Relaxed structures from a DFT study of these cases:
- the reaction Pd* + NH3(g) → Pd(NH3)* at a top Pd atom (originally bonded to 4 Cl) on α-PdCl2(110)
- the reaction Pd(NH3)* + 2 Cl* → Pd vacancy + PdCl2(NH3)(g) at a top Pd atom (originally bonded to 4 Cl) on α-PdCl2(110)
- the reaction Pd* + 2 Cl* → Pd vacancy + PdCl2(g) at a top Pd atom (originally bonded to 4 Cl) on α-PdCl2(110)
- the reaction Pd* + 2 Cl* + NH3(g) → Pd vacancy + PdCl2(NH3)(g) at a top Pd atom (originally bonded to 4 Cl) on α-PdCl2(110)
- the vacancy left by removing a top Pd atom (originally bonded to 4 Cl) and 2 Cl on α-PdCl2(110)
- the etch reaction PdCl2(s) + NH3(g) → PdCl2(NH3)(g) of bulk PdCl2 (Pnnm)
- a top Pd atom (originally bonded to 4 Cl) carrying 1 NH3 on α-PdCl2(110)

They can include metastable forms and reference structures, such as a clean host or a free molecule. Learned potentials proposed many of the starting structures, and made any amorphous part.

A slab (48 Cl, 3 H, 1 N and 24 Pd atoms), relaxed in r2SCAN+rVV10 with the first 20 atoms held:
76
Lattice="13.2985 0 0 6.4494 11.6299 0 0 0 30" pbc="T T F"
Cl 9.604 1.729 6
Cl 7.892 4.637 6
Cl 6.179 7.544 6
Cl 17.766 10.452 6
Cl 6.134 1.641 6.928
Cl 4.422 4.548 6.93
Cl 16.008 7.456 6.928
Cl 14.296 10.364 6.93
Pd 11.44 0.853 7.105
Pd 3.921 2.296 7.088
Pd 9.727 3.76 7.105
Pd 15.507 5.203 7.088
Pd 8.015 6.668 7.105
Pd 13.795 8.111 7.088
Pd 6.303 9.575 7.104
Pd 12.083 11.018 7.088
Cl 3.413 0.039 7.16
Cl 1.701 2.946 7.162
Cl 13.287 5.854 7.16
Cl 11.575 8.761 7.162
Cl 8.187 8.727 8.139
Cl 11.594 2.9 8.163
Cl 9.874 5.805 8.171
Cl 6.461 11.626 8.158
Cl 8.551 1.1 9.532
Cl 5.181 6.945 9.47
Cl 16.715 9.825 9.526
Cl 6.816 3.99 9.578
Cl 3.396 3.966 10.413
Cl 14.984 6.857 10.381
Cl 5.12 1.052 10.486
Pd 14.467 4.608 10.511
Cl 13.28 9.767 10.451
Pd 10.412 0.238 10.608
Pd 2.904 1.703 10.551
Pd 8.687 3.131 10.636
Pd 7.004 6.061 10.597
Pd 12.769 7.514 10.557
Pd 5.305 8.982 10.57
Pd 11.068 10.425 10.593
Cl 13.985 2.35 10.731
Cl 12.255 5.257 10.678
Cl 10.561 8.172 10.702
Cl 8.858 11.09 10.732
Cl 7.191 8.135 11.606
Cl 10.565 2.277 11.695
Cl 8.814 5.161 11.731
Cl 18.726 11.015 11.676
Cl 4.173 6.387 12.864
Cl 7.46 0.496 13.022
Cl 15.651 9.23 13.004
H 2.306 2.874 13.093
Cl 5.644 3.356 13.133
H 2.592 4.504 13.135
N 2.192 3.721 13.649
Cl 13.945 6.304 13.88
Pd 17.545 8.393 14.03
Cl 12.241 9.096 14.045
Pd 13.541 4.034 14.092
Pd 5.909 5.452 14.085
Pd 11.716 6.849 14.079
Cl 9.489 7.478 14.108
Cl 7.851 10.497 14.107
Pd 15.78 11.271 14.083
Pd 7.552 2.512 14.15
Pd 10.032 9.738 14.211
Cl 11.285 4.594 14.392
H 2.695 3.588 14.538
Cl 13.195 1.826 14.707
Cl 4.203 0.253 14.752
Pd 2.001 0.911 15.077
Cl 6.107 7.521 15.093
Cl 9.425 1.661 15.201
Cl 17.604 10.383 15.198
Cl 7.612 4.506 15.322
Cl 2.717 2.601 16.417

A slab (48 Cl, 3 H, 1 N and 24 Pd atoms), relaxed in r2SCAN+rVV10 with the first 20 atoms held:
76
Lattice="13.2985 0 0 6.4494 11.6299 0 0 0 30" pbc="T T F"
Cl 9.604 1.729 6
Cl 7.892 4.637 6
Cl 6.179 7.544 6
Cl 17.766 10.452 6
Cl 6.134 1.641 6.928
Cl 4.422 4.548 6.93
Cl 16.008 7.456 6.928
Cl 14.296 10.364 6.93
Pd 11.44 0.853 7.105
Pd 3.921 2.296 7.088
Pd 9.727 3.76 7.105
Pd 15.507 5.203 7.088
Pd 8.015 6.668 7.105
Pd 13.795 8.111 7.088
Pd 6.303 9.575 7.104
Pd 12.083 11.018 7.088
Cl 3.413 0.039 7.16
Cl 1.701 2.946 7.162
Cl 13.287 5.854 7.16
Cl 11.575 8.761 7.162
Cl 8.189 8.728 8.137
Cl 11.597 2.902 8.159
Cl 9.872 5.804 8.174
Cl 6.46 11.626 8.16
Cl 8.558 1.111 9.52
Cl 5.185 6.95 9.464
Cl 16.708 9.823 9.534
Cl 6.807 3.988 9.588
Cl 3.399 3.968 10.436
Cl 14.985 6.855 10.366
Cl 5.122 1.051 10.468
Pd 14.47 4.607 10.514
Cl 13.284 9.769 10.477
Pd 10.412 0.243 10.603
Pd 2.907 1.704 10.55
Pd 8.688 3.137 10.634
Pd 7.002 6.062 10.598
Pd 12.771 7.514 10.559
Pd 5.305 8.984 10.57
Pd 11.07 10.424 10.592
Cl 13.99 2.35 10.75
Cl 12.256 5.257 10.659
Cl 10.564 8.171 10.725
Cl 8.859 11.09 10.699
Cl 7.197 8.14 11.598
Cl 10.576 2.286 11.679
Cl 8.805 5.162 11.742
Cl 18.718 11.016 11.682
Cl 4.186 6.399 12.858
Cl 7.479 0.513 13.003
Cl 15.643 9.228 13.02
H 2.325 2.893 13.122
Cl 5.636 3.356 13.15
H 2.6 4.525 13.167
N 2.198 3.739 13.676
Cl 13.935 6.307 13.844
Pd 17.545 8.398 14.035
Pd 13.54 4.04 14.092
Pd 5.908 5.455 14.091
Pd 11.71 6.853 14.084
Cl 12.241 9.098 14.093
Cl 7.854 10.517 14.059
Pd 15.784 11.278 14.081
Pd 7.555 2.519 14.151
Cl 9.486 7.484 14.156
Pd 10.03 9.747 14.196
Cl 11.276 4.593 14.355
H 2.692 3.608 14.571
Cl 4.211 0.274 14.663
Cl 13.203 1.838 14.741
Pd 2.016 0.914 15.057
Cl 6.116 7.531 15.086
Cl 9.445 1.678 15.179
Cl 17.595 10.382 15.214
Cl 7.596 4.5 15.343
Cl 2.749 2.576 16.424

A molecule (2 Cl, 3 H, 1 N and 1 Pd atoms), relaxed in r2SCAN+rVV10:
7
pbc="F F F"
Pd -0.581 -1.1 -0.207
Cl 1.301 -1.953 -1.117
Cl -2.485 -0.304 0.706
N 0.333 0.627 0.116
H -0.081 1.334 -0.483
H 1.318 0.503 -0.102
H 0.196 0.893 1.086

A molecule (2 Cl, 3 H, 1 N and 1 Pd atoms), relaxed in r2SCAN+rVV10:
7
pbc="F F F"
Pd 0.887 -0.536 0.347
Cl 2.484 -1.967 0.875
Cl -0.513 -1.936 -0.657
N -0.519 0.942 -0.075
H -1.268 0.448 -0.557
H -0.167 1.669 -0.688
H -0.905 1.38 0.755

A molecule (2 Cl, 3 H, 1 N and 1 Pd atoms), relaxed in r2SCAN+rVV10:
7
pbc="F F F"
Pd 0.412 0.427 -1.112
Cl -0.115 -1.535 -2.097
Cl 0.924 2.422 -0.188
N -0.232 -0.245 0.636
H 0.531 -0.725 1.1
H -0.993 -0.896 0.469
H -0.526 0.552 1.192
